Relaxed surfaces of YRhSn (P-62m)

Miller indices refer to the conventional cell with roughly a = 7.6 Å, c = 3.8 Å. A slab's termination, or an adsorbate's site, needn't be the most stable one. Unless it was free, the lattice is the bulk crystal's, which may come from another functional.

A (11-21) slab (9 Rh, 9 Sn and 9 Y atoms), relaxed in RPBE with the first 14 atoms held:
27
Lattice="8.5763 0 0 -1.68 8.4101 0 0 0 22.0973" pbc="T T F"
Sn 5.036 6.141 6.364
Rh 6.717 8.192 6.573
Sn 2.534 0.376 6.881
Sn -0.128 2.558 6.881
Y 3.039 3.706 7.038
Y 5.74 0.732 7.563
Y -0.407 5.772 7.563
Rh 5.925 3.794 7.703
Rh 2.56 6.553 7.703
Rh 1.739 2.12 9.119
Sn 6.87 8.378 9.184
Y 4.862 5.929 9.635
Sn 4.4 2.625 9.766
Sn 1.712 4.829 9.766
Y 7.564 2.949 10.202
Y 1.41 7.995 10.202
Rh 5.998 0.356 10.502
Rh -0.825 5.952 10.502
Rh 3.364 4.102 11.771
Y 6.589 8.035 12.249
Sn 1.675 2.043 12.345
Sn 5.958 4.75 12.589
Sn 3.491 6.773 12.589
Y 4.92 1.632 12.776
Y 0.636 5.144 12.776
Rh 7.642 2.62 12.91
Rh 1.072 8.007 12.91

A (11-21) slab (9 Rh, 9 Sn and 9 Y atoms), relaxed in RPBE with the first 15 atoms held:
27
Lattice="8.5763 0 0 -1.68 8.4101 0 0 0 22.0973" pbc="T T F"
Rh 7.659 2.645 6.676
Rh 1.094 8.029 6.676
Y 4.942 1.653 6.824
Y 0.653 5.17 6.824
Sn 5.975 4.78 6.991
Sn 3.517 6.796 6.991
Sn 1.693 2.065 7.264
Y 6.606 8.057 7.352
Rh 3.386 4.129 7.822
Rh 6.027 0.377 9.119
Rh -0.811 5.984 9.119
Y 7.546 2.979 9.377
Y 1.443 7.983 9.377
Sn 4.4 2.625 9.831
Sn 1.712 4.829 9.831
Y 4.857 5.924 9.945
Rh 1.77 2.159 10.268
Sn 0.03 0.037 10.382
Rh 5.948 3.823 11.861
Rh 2.584 6.582 11.861
Y 5.791 0.754 12.031
Y -0.395 5.826 12.031
Y 3.079 3.754 12.532
Sn 2.555 0.467 12.642
Sn -0.043 2.597 12.642
Rh 6.74 8.22 12.992
Sn 5.054 6.164 13.223

A (11-21) slab with CO added as an adsorbate (1 C, 1 O, 9 Rh, 9 Sn and 9 Y atoms), relaxed in RPBE with the first 14 atoms held:
29
Lattice="8.5763 0 0 -1.68 8.4101 0 0 0 22.0973" pbc="T T F"
Sn 5.036 6.141 6.364
Rh 6.717 8.192 6.573
Sn 2.534 0.376 6.881
Sn -0.128 2.558 6.881
Y 3.039 3.706 7.038
Y 5.74 0.732 7.563
Y -0.407 5.772 7.563
Rh 5.925 3.794 7.703
Rh 2.56 6.553 7.703
Rh 1.739 2.12 9.119
Sn 6.87 8.378 9.184
Y 4.862 5.929 9.635
Sn 4.4 2.625 9.766
Sn 1.712 4.829 9.766
Y 1.435 7.988 10.117
Y 7.575 2.945 10.185
Rh 5.978 0.367 10.454
Rh -0.819 5.951 10.516
Rh 3.381 4.135 11.767
Sn 1.727 1.993 12.233
Y 6.581 8.023 12.288
Sn 3.442 6.817 12.537
Sn 5.961 4.701 12.552
Y 4.889 1.589 12.766
Y 0.635 5.067 12.817
Rh 7.669 2.57 12.869
Rh 0.889 7.885 13.169
C 0.004 7.408 14.758
O -0.405 7.288 15.854

A (11-21) slab with CO added as an adsorbate (1 C, 1 O, 9 Rh, 9 Sn and 9 Y atoms), relaxed in RPBE with the first 15 atoms held:
29
Lattice="8.5763 0 0 -1.68 8.4101 0 0 0 22.0973" pbc="T T F"
Rh 7.659 2.645 6.676
Rh 1.094 8.029 6.676
Y 4.942 1.653 6.824
Y 0.653 5.17 6.824
Sn 5.975 4.78 6.991
Sn 3.517 6.796 6.991
Sn 1.693 2.065 7.264
Y 6.606 8.057 7.352
Rh 3.386 4.129 7.822
Rh 6.027 0.377 9.119
Rh -0.811 5.984 9.119
Y 7.546 2.979 9.377
Y 1.443 7.983 9.377
Sn 4.4 2.625 9.831
Sn 1.712 4.829 9.831
Y 4.866 5.934 9.952
Rh 1.773 2.163 10.245
Sn 0.025 0.029 10.446
Rh 5.946 3.819 11.847
Rh 2.581 6.579 11.848
Y 5.761 0.747 12.042
Y -0.395 5.796 12.041
Y 3.065 3.737 12.537
Sn 2.538 0.463 12.617
Sn -0.043 2.583 12.617
Sn 5.001 6.097 13.217
Rh 6.718 8.199 13.188
C 6.741 8.245 15.062
O 6.772 8.295 16.226
